Relaxed structures from a DFT study of an adlayer of CH3O on Ni/Si-terminated NiSi(010) (axes b < a < c)

They can include metastable forms and reference structures, such as a clean host or a free molecule. Learned potentials proposed many of the starting structures, and made any amorphous part.

A slab (C4H12Ni40O4Si40), relaxed in rev-vdW-DF2 with the first 32 atoms held:
100
Lattice="11.2008 0 0 -5.6004 10.3126 0 0 0 25" pbc="T T F"
Ni 1.742 0.04 6
Ni 7.342 0.04 6
Si -0.473 0.931 6
Si 5.128 0.931 6
Ni 1.058 2.618 6
Ni 6.659 2.618 6
Si 3.273 3.509 6
Si 8.873 3.509 6
Ni 1.742 5.196 6
Ni 7.343 5.196 6
Si -0.473 6.087 6
Si 5.128 6.087 6
Ni 1.058 7.774 6
Ni 6.659 7.774 6
Si -2.328 8.666 6
Si 3.273 8.666 6
Si 2.328 1.647 7.682
Si 7.928 1.647 7.682
Ni -1.058 2.538 7.682
Ni 4.542 2.538 7.682
Si 0.473 4.225 7.682
Si 6.073 4.225 7.682
Ni -1.742 5.117 7.682
Ni 3.858 5.117 7.682
Si -3.273 6.803 7.682
Si 2.328 6.803 7.682
Ni -1.058 7.695 7.682
Ni 4.542 7.695 7.682
Si 0.473 9.382 7.682
Si 6.073 9.382 7.682
Ni -1.742 10.273 7.682
Ni 3.858 10.273 7.682
Ni 1.776 0.044 9.336
Si -0.423 0.958 9.314
Si 8.872 3.541 9.346
Si 5.133 6.062 9.345
Ni 6.664 7.774 9.325
Si 3.232 8.672 9.305
Ni 7.324 0.055 9.376
Si 5.123 0.951 9.352
Ni 1.074 2.645 9.393
Ni 6.652 2.635 9.381
Si 3.281 3.509 9.371
Ni 1.736 5.198 9.387
Ni 7.344 5.204 9.369
Si -0.508 6.098 9.381
Ni 1.03 7.778 9.36
Si -2.315 8.648 9.368
Ni 4.556 7.7 10.909
Ni 3.897 10.269 10.907
Si 2.367 1.631 11.049
Si 8.008 1.666 10.992
Ni -1.079 2.557 11.005
Si 6.002 4.226 11.017
Si 0.397 4.263 11.028
Si -3.288 6.797 11.04
Si 2.408 6.826 10.971
Si 0.418 9.368 11.03
Si 6.062 9.381 10.967
Ni -1.729 10.267 11.024
Ni 4.5 2.511 11.097
Ni -1.735 5.131 11.127
Ni 3.867 5.094 11.078
Ni -1.097 7.68 11.128
Ni 7.425 0.05 12.422
Ni 6.679 2.643 12.443
Ni 1.685 0.069 12.539
Ni 1.036 2.675 12.459
Ni 7.268 5.23 12.523
Ni 1.724 5.288 12.459
Ni 1.165 7.829 12.492
Ni 6.593 7.827 12.549
Si -0.408 0.914 12.557
Si -2.491 8.67 12.631
Si 3.316 8.651 12.639
Si 5.269 0.887 12.681
Si 3.156 3.526 12.734
Si 8.784 3.502 12.702
Si 5.148 6.118 12.668
Si -0.383 6.15 12.769
O 4.591 0.489 14.162
O 9.477 3.171 14.194
O 3.818 3.414 14.264
O -1.048 6.098 14.3
H 0.718 10.27 15.226
H 7.778 2.671 15.316
C 5.359 0.484 15.368
H 2.816 1.995 15.418
C 3.03 3.076 15.408
C 8.694 3.283 15.388
H 2.076 3.628 15.416
H 0.706 6.43 15.409
C -0.255 5.89 15.469
H 8.409 4.332 15.574
H -0.053 4.815 15.603
H 5.56 1.515 15.704
H -0.833 10.274 16.134
H 9.308 2.917 16.223
H 3.609 3.345 16.303
H -0.825 6.265 16.332

A slab (C4H12Ni40O4Si40), relaxed in rev-vdW-DF2 with the first 32 atoms held:
100
Lattice="11.2008 0 0 -5.6004 10.3126 0 0 0 25" pbc="T T F"
Ni 1.742 0.04 6
Ni 7.342 0.04 6
Si -0.473 0.931 6
Si 5.128 0.931 6
Ni 1.058 2.618 6
Ni 6.659 2.618 6
Si 3.273 3.509 6
Si 8.873 3.509 6
Ni 1.742 5.196 6
Ni 7.343 5.196 6
Si -0.473 6.087 6
Si 5.128 6.087 6
Ni 1.058 7.774 6
Ni 6.659 7.774 6
Si -2.328 8.666 6
Si 3.273 8.666 6
Si 2.328 1.647 7.682
Si 7.928 1.647 7.682
Ni -1.058 2.538 7.682
Ni 4.542 2.538 7.682
Si 0.473 4.225 7.682
Si 6.073 4.225 7.682
Ni -1.742 5.117 7.682
Ni 3.858 5.117 7.682
Si -3.273 6.803 7.682
Si 2.328 6.803 7.682
Ni -1.058 7.695 7.682
Ni 4.542 7.695 7.682
Si 0.473 9.382 7.682
Si 6.073 9.382 7.682
Ni -1.742 10.273 7.682
Ni 3.858 10.273 7.682
Si -0.449 6.053 9.339
Ni 6.63 7.779 9.325
Si -2.38 8.691 9.293
Si 3.269 8.683 9.344
Ni 1.734 0.063 9.352
Ni 7.351 0.06 9.372
Si -0.472 0.943 9.367
Si 5.116 0.978 9.356
Ni 1.068 2.629 9.389
Ni 6.663 2.635 9.38
Si 3.29 3.498 9.383
Si 8.887 3.526 9.355
Ni 1.762 5.189 9.357
Ni 7.337 5.191 9.365
Si 5.102 6.084 9.369
Ni 1.068 7.785 9.364
Ni -1.071 7.695 10.859
Si 8.028 1.667 10.998
Si 5.996 4.216 11.007
Si 0.436 4.263 11.021
Si -3.219 6.808 10.954
Si 2.362 6.802 11.02
Ni 4.512 7.705 11.03
Si 6.071 9.345 11.015
Si 0.383 9.418 10.957
Ni -1.744 10.272 11
Si 2.35 1.643 11.061
Ni 4.475 2.529 11.149
Ni -1.053 2.553 11.052
Ni -1.715 5.1 11.074
Ni 3.84 5.101 11.099
Ni 3.904 10.249 11.079
Ni 7.307 0.098 12.403
Ni 6.683 2.644 12.435
Ni 7.35 5.23 12.447
Ni 1.02 7.859 12.42
Ni 1.784 0.005 12.524
Ni 1.067 2.708 12.509
Ni 6.724 7.773 12.507
Si -0.28 0.916 12.562
Ni 1.634 5.319 12.551
Si 5.259 6.103 12.572
Si -2.343 8.553 12.615
Si 5.204 0.915 12.695
Si 8.786 3.488 12.744
Si -0.515 6.237 12.677
Si 3.15 8.705 12.712
Si 3.155 3.588 12.802
O 4.544 0.649 14.203
O 9.226 3.236 14.328
O 3.785 8.65 14.252
H 5.687 3.134 14.395
O 3.627 3.535 14.392
H 0.112 3.188 14.494
C -0.794 3.561 15.031
C 4.891 3.616 15.014
H -0.689 4.654 15.145
H 3.859 6.726 15.055
H 5.187 4.669 15.164
H -0.244 9.341 15.234
C 5.287 0.127 15.306
H 6.309 0.543 15.341
H 2.305 7.587 15.289
C 3.401 7.714 15.253
H -0.835 3.081 16.019
H 4.841 3.1 15.984
H 4.75 0.395 16.227
H 3.764 8.088 16.221

A slab (C4H12Ni40O4Si40), relaxed in rev-vdW-DF2 with the first 32 atoms held:
100
Lattice="11.2008 0 0 -5.6004 10.3126 0 0 0 25" pbc="T T F"
Ni 1.742 0.04 6
Ni 7.342 0.04 6
Si -0.473 0.931 6
Si 5.128 0.931 6
Ni 1.058 2.618 6
Ni 6.659 2.618 6
Si 3.273 3.509 6
Si 8.873 3.509 6
Ni 1.742 5.196 6
Ni 7.343 5.196 6
Si -0.473 6.087 6
Si 5.128 6.087 6
Ni 1.058 7.774 6
Ni 6.659 7.774 6
Si -2.328 8.666 6
Si 3.273 8.666 6
Si 2.328 1.647 7.682
Si 7.928 1.647 7.682
Ni -1.058 2.538 7.682
Ni 4.542 2.538 7.682
Si 0.473 4.225 7.682
Si 6.073 4.225 7.682
Ni -1.742 5.117 7.682
Ni 3.858 5.117 7.682
Si -3.273 6.803 7.682
Si 2.328 6.803 7.682
Ni -1.058 7.695 7.682
Ni 4.542 7.695 7.682
Si 0.473 9.382 7.682
Si 6.073 9.382 7.682
Ni -1.742 10.273 7.682
Ni 3.858 10.273 7.682
Ni 7.359 0.043 9.348
Si 5.167 0.896 9.329
Ni 1.035 2.63 9.349
Si 3.235 3.544 9.303
Si -2.324 8.679 9.347
Ni 1.733 0.043 9.38
Si -0.492 0.958 9.352
Ni 6.678 2.628 9.36
Si 8.891 3.507 9.373
Ni 1.731 5.213 9.356
Ni 7.36 5.204 9.374
Si -0.478 6.08 9.365
Si 5.122 6.12 9.355
Ni 1.053 7.777 9.356
Ni 6.662 7.793 9.393
Si 3.267 8.659 9.361
Si 2.418 1.655 10.95
Ni 4.554 2.538 10.851
Si 0.447 4.178 11.031
Si 5.996 4.263 10.965
Ni 3.869 5.125 11.032
Si -3.17 6.806 11.001
Si 2.325 6.787 11.044
Ni -1.042 7.697 11.024
Si 0.462 9.401 11.034
Si 5.972 9.404 11.012
Ni -1.69 10.254 11.038
Ni 3.84 10.305 11.029
Si 7.926 1.654 11.053
Ni -1.11 2.521 11.13
Ni -1.708 5.078 11.091
Ni 4.483 7.694 11.083
Ni 1.771 0.069 12.407
Ni 7.283 5.27 12.439
Ni 6.68 7.818 12.407
Ni 1.144 2.595 12.482
Ni 6.595 2.724 12.468
Ni 1.783 5.14 12.518
Ni 7.241 0.148 12.59
Si 3.286 3.397 12.623
Si -0.301 6.051 12.598
Ni 1.051 7.823 12.553
Si 3.103 8.729 12.593
Si -0.369 0.906 12.698
Si 5.096 1.047 12.673
Si 5.167 6.116 12.711
Si -2.387 8.647 12.692
Si 8.739 3.551 12.757
O 10.162 0.545 14.194
O 4.461 5.961 14.22
O -1.661 8.392 14.179
O -1.823 3.458 14.296
H 4.868 7.746 15.238
H 0.654 0.125 15.355
C -0.271 0.725 15.389
C 8.561 3.186 15.437
H 7.635 3.787 15.422
C 4.976 6.653 15.359
C -2.238 8.854 15.401
H -2.251 9.958 15.437
H -0.005 1.786 15.53
H 8.289 2.118 15.468
H 6.042 6.417 15.523
H -3.269 8.479 15.521
H 10.31 0.39 16.234
H 4.394 6.331 16.234
H -1.617 8.475 16.224
H 9.144 3.443 16.333

A slab (C6H18Ni40O6Si40), relaxed in rev-vdW-DF2 with the first 32 atoms held:
110
Lattice="11.2008 0 0 -5.6004 10.3126 0 0 0 25" pbc="T T F"
Ni 1.742 0.04 6
Ni 7.342 0.04 6
Si -0.473 0.931 6
Si 5.128 0.931 6
Ni 1.058 2.618 6
Ni 6.659 2.618 6
Si 3.273 3.509 6
Si 8.873 3.509 6
Ni 1.742 5.196 6
Ni 7.343 5.196 6
Si -0.473 6.087 6
Si 5.128 6.087 6
Ni 1.058 7.774 6
Ni 6.659 7.774 6
Si -2.328 8.666 6
Si 3.273 8.666 6
Si 2.328 1.647 7.682
Si 7.928 1.647 7.682
Ni -1.058 2.538 7.682
Ni 4.542 2.538 7.682
Si 0.473 4.225 7.682
Si 6.073 4.225 7.682
Ni -1.742 5.117 7.682
Ni 3.858 5.117 7.682
Si -3.273 6.803 7.682
Si 2.328 6.803 7.682
Ni -1.058 7.695 7.682
Ni 4.542 7.695 7.682
Si 0.473 9.382 7.682
Si 6.073 9.382 7.682
Ni -1.742 10.273 7.682
Ni 3.858 10.273 7.682
Si -0.445 0.985 9.314
Si 5.155 0.985 9.314
Si -2.343 8.651 9.344
Si 3.258 8.651 9.344
Ni 1.746 0.059 9.366
Ni 7.346 0.059 9.366
Ni 1.066 2.654 9.364
Ni 6.666 2.654 9.363
Si 3.31 3.533 9.381
Si 8.911 3.533 9.381
Ni 1.743 5.183 9.373
Ni 7.343 5.183 9.373
Si -0.49 6.061 9.372
Si 5.11 6.061 9.372
Ni 1.045 7.758 9.363
Ni 6.646 7.758 9.363
Ni 3.869 0.002 10.91
Ni 9.47 0.002 10.911
Si 0.371 9.387 10.944
Si 5.971 9.387 10.945
Si 2.388 1.718 10.996
Si 7.988 1.718 10.996
Si 0.421 4.221 11.039
Si 6.022 4.221 11.039
Si -3.212 6.753 10.981
Si 2.389 6.753 10.981
Ni -1.06 7.647 11.039
Ni 4.541 7.647 11.039
Ni -1.085 2.533 11.123
Ni 4.515 2.533 11.122
Ni -1.705 5.083 11.15
Ni 3.896 5.083 11.149
Ni 1.74 0.081 12.329
Ni 7.341 0.081 12.329
Ni 1.085 7.834 12.401
Ni 6.685 7.834 12.401
Ni 1.078 2.654 12.509
Ni 6.678 2.654 12.509
Ni 1.708 5.245 12.496
Ni 7.309 5.245 12.497
Si -2.433 8.718 12.471
Si 3.167 8.718 12.47
Si -0.367 0.871 12.631
Si 5.233 0.871 12.63
Si 3.189 3.51 12.799
Si 8.789 3.51 12.8
Si -0.392 6.142 12.762
Si 5.208 6.142 12.762
O 4.567 0.386 14.1
O 10.17 0.389 14.102
H 0.115 2.924 14.36
H 5.714 2.921 14.361
O 3.658 3.359 14.384
O 9.26 3.36 14.384
H -2.939 5.941 14.388
H 2.661 5.94 14.387
O -0.854 6.167 14.364
O 4.747 6.165 14.364
H 0.036 9.098 14.917
H 5.634 9.098 14.921
C -2.105 6.392 14.976
C 3.496 6.39 14.977
C -0.711 3.234 15.058
C 4.888 3.232 15.059
H -2.307 7.475 15.066
H 3.294 7.473 15.068
C -0.233 10.146 15.147
C 5.372 10.148 15.148
H 0.71 0.401 15.284
H 6.302 0.404 15.29
H -0.41 4.196 15.496
H 5.189 4.194 15.497
H -0.804 2.461 15.834
H 4.793 2.46 15.835
H -2.099 5.93 15.976
H 3.501 5.926 15.975
H -0.827 10.174 16.073
H 4.783 10.184 16.076

A slab (C6H18Ni40O6Si40), relaxed in rev-vdW-DF2 with the first 32 atoms held:
110
Lattice="11.2008 0 0 -5.6004 10.3126 0 0 0 25" pbc="T T F"
Ni 1.742 0.04 6
Ni 7.342 0.04 6
Si -0.473 0.931 6
Si 5.128 0.931 6
Ni 1.058 2.618 6
Ni 6.659 2.618 6
Si 3.273 3.509 6
Si 8.873 3.509 6
Ni 1.742 5.196 6
Ni 7.343 5.196 6
Si -0.473 6.087 6
Si 5.128 6.087 6
Ni 1.058 7.774 6
Ni 6.659 7.774 6
Si -2.328 8.666 6
Si 3.273 8.666 6
Si 2.328 1.647 7.682
Si 7.928 1.647 7.682
Ni -1.058 2.538 7.682
Ni 4.542 2.538 7.682
Si 0.473 4.225 7.682
Si 6.073 4.225 7.682
Ni -1.742 5.117 7.682
Ni 3.858 5.117 7.682
Si -3.273 6.803 7.682
Si 2.328 6.803 7.682
Ni -1.058 7.695 7.682
Ni 4.542 7.695 7.682
Si 0.473 9.382 7.682
Si 6.073 9.382 7.682
Ni -1.742 10.273 7.682
Ni 3.858 10.273 7.682
Si -0.45 0.964 9.322
Si 5.151 0.965 9.322
Ni 1.747 0.05 9.371
Ni 7.348 0.05 9.37
Ni 1.061 2.645 9.373
Ni 6.662 2.645 9.373
Si 3.29 3.524 9.362
Si 8.89 3.524 9.361
Ni 1.743 5.193 9.373
Ni 7.343 5.193 9.373
Si -0.487 6.079 9.361
Si 5.113 6.078 9.361
Ni 1.047 7.77 9.363
Ni 6.648 7.77 9.363
Si -2.332 8.655 9.35
Si 3.269 8.655 9.35
Ni 3.878 10.294 10.95
Si 2.395 1.688 10.998
Si 7.996 1.688 10.998
Si 0.399 4.233 11.015
Si 6 4.233 11.016
Si -3.211 6.778 10.98
Si 2.39 6.778 10.98
Si 0.387 9.39 10.977
Si 5.988 9.39 10.977
Ni -1.723 10.295 10.95
Ni -1.085 2.53 11.075
Ni 4.515 2.53 11.076
Ni -1.716 5.097 11.106
Ni 3.885 5.096 11.106
Ni -1.06 7.659 11.056
Ni 4.541 7.659 11.057
Ni 1.743 0.081 12.381
Ni 7.344 0.081 12.38
Ni 1.093 7.825 12.43
Ni 6.693 7.825 12.431
Ni 1.067 2.665 12.457
Ni 6.669 2.666 12.458
Ni 1.7 5.247 12.46
Ni 7.301 5.247 12.46
Si -2.427 8.7 12.539
Si 3.174 8.699 12.54
Si -0.381 0.904 12.648
Si 5.22 0.904 12.648
Si 3.184 3.519 12.725
Si 8.786 3.52 12.725
Si -0.405 6.127 12.744
Si 5.197 6.126 12.745
O 4.528 0.455 14.114
O 10.126 0.454 14.112
O -1.749 3.326 14.249
O 3.845 3.324 14.251
O -1.068 6.169 14.28
O 4.535 6.166 14.282
H 0.613 0.004 15.27
H 6.215 0.006 15.273
C 5.26 0.557 15.336
C 10.856 0.551 15.336
H 2.135 2.743 15.313
H 7.749 2.757 15.328
C 3.014 3.405 15.409
C 8.629 3.42 15.411
C 5.328 5.944 15.447
C -0.272 5.964 15.447
H 6.274 6.511 15.405
H 0.662 6.551 15.407
H -0.14 1.606 15.584
H 5.47 1.613 15.576
H 2.669 4.44 15.573
H 8.284 4.457 15.566
H -0.019 4.896 15.555
H 5.559 4.87 15.554
H 4.64 0.12 16.131
H 10.237 0.104 16.128
H 3.61 3.082 16.276
H 9.23 3.107 16.278
H -0.864 6.288 16.317
H 4.746 6.28 16.318

A slab (C6H18Ni40O6Si40), relaxed in rev-vdW-DF2 with the first 32 atoms held:
110
Lattice="11.2008 0 0 -5.6004 10.3126 0 0 0 25" pbc="T T F"
Ni 1.742 0.04 6
Ni 7.342 0.04 6
Si -0.473 0.931 6
Si 5.128 0.931 6
Ni 1.058 2.618 6
Ni 6.659 2.618 6
Si 3.273 3.509 6
Si 8.873 3.509 6
Ni 1.742 5.196 6
Ni 7.343 5.196 6
Si -0.473 6.087 6
Si 5.128 6.087 6
Ni 1.058 7.774 6
Ni 6.659 7.774 6
Si -2.328 8.666 6
Si 3.273 8.666 6
Si 2.328 1.647 7.682
Si 7.928 1.647 7.682
Ni -1.058 2.538 7.682
Ni 4.542 2.538 7.682
Si 0.473 4.225 7.682
Si 6.073 4.225 7.682
Ni -1.742 5.117 7.682
Ni 3.858 5.117 7.682
Si -3.273 6.803 7.682
Si 2.328 6.803 7.682
Ni -1.058 7.695 7.682
Ni 4.542 7.695 7.682
Si 0.473 9.382 7.682
Si 6.073 9.382 7.682
Ni -1.742 10.273 7.682
Ni 3.858 10.273 7.682
Si -0.445 0.979 9.316
Si 5.156 0.974 9.314
Si 3.262 8.646 9.347
Si -2.337 8.653 9.349
Ni 1.749 0.055 9.371
Ni 7.347 0.052 9.364
Ni 1.061 2.652 9.364
Ni 6.666 2.652 9.366
Si 3.295 3.538 9.364
Si 8.909 3.532 9.381
Ni 1.739 5.19 9.375
Ni 7.346 5.188 9.37
Si -0.493 6.065 9.373
Si 5.107 6.07 9.371
Ni 1.046 7.762 9.363
Ni 6.647 7.761 9.361
Ni 3.875 0.003 10.932
Ni 3.873 10.301 10.915
Si 2.389 1.713 10.993
Si 7.996 1.701 10.986
Si 0.416 4.22 11.034
Si 6.014 4.238 11.022
Si -3.208 6.763 10.981
Si 2.382 6.763 10.986
Ni -1.058 7.649 11.045
Si 0.375 9.39 10.958
Si 5.98 9.38 10.953
Ni -1.086 2.526 11.121
Ni 4.516 2.542 11.07
Ni -1.705 5.084 11.147
Ni 3.891 5.092 11.147
Ni 4.539 7.647 11.059
Ni 1.748 0.079 12.34
Ni 7.336 0.088 12.347
Ni 1.08 7.836 12.418
Ni 6.696 7.832 12.415
Ni 1.067 2.648 12.497
Ni 6.675 2.663 12.458
Ni 1.702 5.248 12.49
Ni 7.318 5.24 12.48
Si -2.417 8.72 12.498
Si 3.16 8.718 12.489
Si -0.365 0.86 12.632
Si 5.218 0.904 12.631
Si 3.175 3.509 12.743
Si 8.781 3.503 12.793
Si -0.395 6.137 12.768
Si 5.226 6.121 12.773
O 10.158 0.37 14.097
O 4.575 0.467 14.123
O 3.844 3.319 14.262
H 0.08 2.896 14.361
O 9.232 3.338 14.381
H 2.722 5.849 14.434
H -2.941 5.948 14.403
O -0.852 6.136 14.369
O 4.798 6.137 14.379
H 5.623 9.072 14.903
C 3.551 6.346 14.998
C -2.097 6.386 14.987
H 3.309 7.424 15.046
C -0.745 3.205 15.06
H -2.275 7.473 15.076
C 5.34 10.113 15.147
H 0.678 10.17 15.181
H 0.667 0.374 15.322
C 5.401 0.518 15.293
H 2.759 1.909 15.347
C 3.079 2.963 15.409
H 5.75 1.546 15.486
H 2.188 3.605 15.518
H -0.444 4.165 15.505
H -0.844 2.429 15.833
H -2.095 5.926 15.987
H 3.585 5.928 16.015
H 4.792 0.173 16.142
H 4.727 10.119 16.061
H 3.722 3.095 16.293

A slab (C6H18Ni40O6Si40), relaxed in rev-vdW-DF2 with the first 32 atoms held:
110
Lattice="11.2008 0 0 -5.6004 10.3126 0 0 0 25" pbc="T T F"
Ni 1.742 0.04 6
Ni 7.342 0.04 6
Si -0.473 0.931 6
Si 5.128 0.931 6
Ni 1.058 2.618 6
Ni 6.659 2.618 6
Si 3.273 3.509 6
Si 8.873 3.509 6
Ni 1.742 5.196 6
Ni 7.343 5.196 6
Si -0.473 6.087 6
Si 5.128 6.087 6
Ni 1.058 7.774 6
Ni 6.659 7.774 6
Si -2.328 8.666 6
Si 3.273 8.666 6
Si 2.328 1.647 7.682
Si 7.928 1.647 7.682
Ni -1.058 2.538 7.682
Ni 4.542 2.538 7.682
Si 0.473 4.225 7.682
Si 6.073 4.225 7.682
Ni -1.742 5.117 7.682
Ni 3.858 5.117 7.682
Si -3.273 6.803 7.682
Si 2.328 6.803 7.682
Ni -1.058 7.695 7.682
Ni 4.542 7.695 7.682
Si 0.473 9.382 7.682
Si 6.073 9.382 7.682
Ni -1.742 10.273 7.682
Ni 3.858 10.273 7.682
Si 3.247 3.541 9.318
Si 8.847 3.541 9.318
Ni 1.754 0.024 9.365
Ni 7.355 0.024 9.365
Si -0.467 0.917 9.353
Si 5.133 0.917 9.353
Ni 1.051 2.632 9.37
Ni 6.652 2.632 9.37
Ni 1.739 5.221 9.368
Ni 7.339 5.221 9.368
Si -0.492 6.118 9.364
Si 5.108 6.118 9.364
Ni 1.058 7.778 9.369
Ni 6.659 7.778 9.369
Si -2.303 8.65 9.373
Si 3.297 8.65 9.373
Ni -1.077 2.562 10.943
Ni 4.523 2.562 10.943
Si 2.414 1.647 10.967
Si 8.014 1.647 10.967
Si 0.399 4.272 10.986
Si 6 4.272 10.986
Si -3.214 6.815 11.014
Si 2.386 6.815 11.014
Si 0.409 9.35 10.986
Si 6.009 9.35 10.986
Ni -1.716 5.117 11.065
Ni 3.885 5.117 11.065
Ni -1.095 7.668 11.146
Ni 4.505 7.668 11.146
Ni -1.739 10.23 11.065
Ni 3.861 10.23 11.065
Ni 1.71 0.094 12.432
Ni 7.31 0.094 12.432
Ni 1.061 2.667 12.361
Ni 6.661 2.667 12.361
Ni 1.74 5.228 12.441
Ni 7.341 5.227 12.441
Si -0.372 0.984 12.518
Si 5.228 0.984 12.518
Ni 1.089 7.825 12.473
Ni 6.69 7.825 12.473
Si 3.185 3.471 12.642
Si 8.785 3.471 12.642
Si -0.364 6.077 12.728
Si 5.236 6.077 12.728
Si -2.421 8.693 12.786
Si 3.18 8.693 12.786
O 3.856 3.007 14.116
O 9.457 3.006 14.115
O -0.982 5.862 14.266
O 4.62 5.862 14.266
H 0.089 8.415 14.441
H 5.689 8.415 14.442
O -1.993 8.666 14.391
O 3.608 8.666 14.391
C -0.748 8.885 15.014
C 4.852 8.885 15.014
H -0.529 9.966 15.085
H 5.071 9.967 15.084
H 2.139 2.48 15.196
H 7.74 2.475 15.195
C 3.079 3.047 15.316
C 8.68 3.043 15.316
H 0.065 4.407 15.328
H 5.665 4.407 15.329
H 0.816 6.037 15.341
H 6.419 6.036 15.339
C -0.143 5.489 15.36
C 5.459 5.489 15.36
H 2.841 4.088 15.592
H 8.44 4.084 15.594
H -0.775 8.444 16.022
H 4.825 8.445 16.022
H 3.68 2.587 16.115
H 9.281 2.583 16.114
H -0.678 5.732 16.291
H 4.926 5.735 16.291

A slab (C8H24Ni40O8Si40), relaxed in rev-vdW-DF2 with the first 32 atoms held:
120
Lattice="11.2008 0 0 -5.6004 10.3126 0 0 0 25" pbc="T T F"
Ni 1.742 0.04 6
Ni 7.342 0.04 6
Si -0.473 0.931 6
Si 5.128 0.931 6
Ni 1.058 2.618 6
Ni 6.659 2.618 6
Si 3.273 3.509 6
Si 8.873 3.509 6
Ni 1.742 5.196 6
Ni 7.343 5.196 6
Si -0.473 6.087 6
Si 5.128 6.087 6
Ni 1.058 7.774 6
Ni 6.659 7.774 6
Si -2.328 8.666 6
Si 3.273 8.666 6
Si 2.328 1.647 7.682
Si 7.928 1.647 7.682
Ni -1.058 2.538 7.682
Ni 4.542 2.538 7.682
Si 0.473 4.225 7.682
Si 6.073 4.225 7.682
Ni -1.742 5.117 7.682
Ni 3.858 5.117 7.682
Si -3.273 6.803 7.682
Si 2.328 6.803 7.682
Ni -1.058 7.695 7.682
Ni 4.542 7.695 7.682
Si 0.473 9.382 7.682
Si 6.073 9.382 7.682
Ni -1.742 10.273 7.682
Ni 3.858 10.273 7.682
Ni 1.749 0.041 9.363
Ni 7.349 0.041 9.363
Si -0.482 0.941 9.36
Si 5.118 0.941 9.36
Ni 1.051 2.626 9.362
Ni 6.651 2.626 9.362
Si 3.282 3.515 9.359
Si 8.883 3.515 9.359
Ni 1.749 5.198 9.363
Ni 7.349 5.198 9.363
Si -0.482 6.097 9.36
Si 5.118 6.097 9.36
Ni 1.051 7.782 9.362
Ni 6.651 7.782 9.362
Si -2.318 8.671 9.359
Si 3.282 8.671 9.359
Si 2.412 1.656 10.968
Si 8.013 1.656 10.968
Si 0.383 4.236 10.973
Si 5.983 4.236 10.973
Si -3.188 6.812 10.968
Si 2.412 6.812 10.968
Si 0.383 9.393 10.973
Si 5.983 9.393 10.973
Ni -1.087 2.517 11.078
Ni 4.513 2.517 11.077
Ni -1.715 5.098 11.074
Ni 3.886 5.098 11.074
Ni -1.087 7.673 11.078
Ni 4.513 7.673 11.078
Ni -1.715 10.255 11.074
Ni 3.886 10.255 11.075
Ni 1.724 0.086 12.376
Ni 7.324 0.086 12.376
Ni 1.08 2.668 12.375
Ni 6.68 2.668 12.375
Ni 1.724 5.242 12.376
Ni 7.325 5.242 12.376
Ni 1.08 7.825 12.375
Ni 6.68 7.825 12.375
Si -0.358 0.946 12.703
Si 5.242 0.945 12.703
Si 3.164 3.522 12.709
Si 8.764 3.522 12.709
Si -0.359 6.102 12.703
Si 5.242 6.102 12.703
Si -2.436 8.679 12.709
Si 3.164 8.679 12.709
O 4.726 0.81 14.275
O 10.327 0.811 14.275
O 3.684 3.386 14.28
O 9.281 3.386 14.281
O -0.875 5.967 14.275
O 4.727 5.967 14.276
O -1.919 8.542 14.281
O 3.683 8.543 14.281
H 1.043 0.47 15.058
H 6.642 0.463 15.057
H 1.768 3.045 15.064
H 7.364 3.043 15.062
H 1.041 5.623 15.059
H 6.644 5.621 15.056
H -3.835 8.202 15.064
H 1.767 8.199 15.065
C -0.023 0.44 15.351
C 5.576 0.435 15.351
C 2.833 3.024 15.359
C 8.429 3.014 15.356
C -0.025 5.593 15.351
C 5.579 5.593 15.35
C -2.77 8.175 15.357
C 2.833 8.175 15.358
H 3.087 2.006 15.694
H 8.679 1.991 15.679
H -0.275 4.569 15.671
H 5.328 4.57 15.672
H -2.519 7.153 15.685
H 3.086 7.155 15.688
H -0.276 9.725 15.672
H 5.328 9.729 15.674
H -0.181 1.144 16.185
H 5.42 1.139 16.186
H 2.986 3.738 16.186
H 8.585 3.718 16.191
H -0.184 6.295 16.187
H 5.423 6.297 16.186
H -2.614 8.883 16.189
H 2.988 8.885 16.189
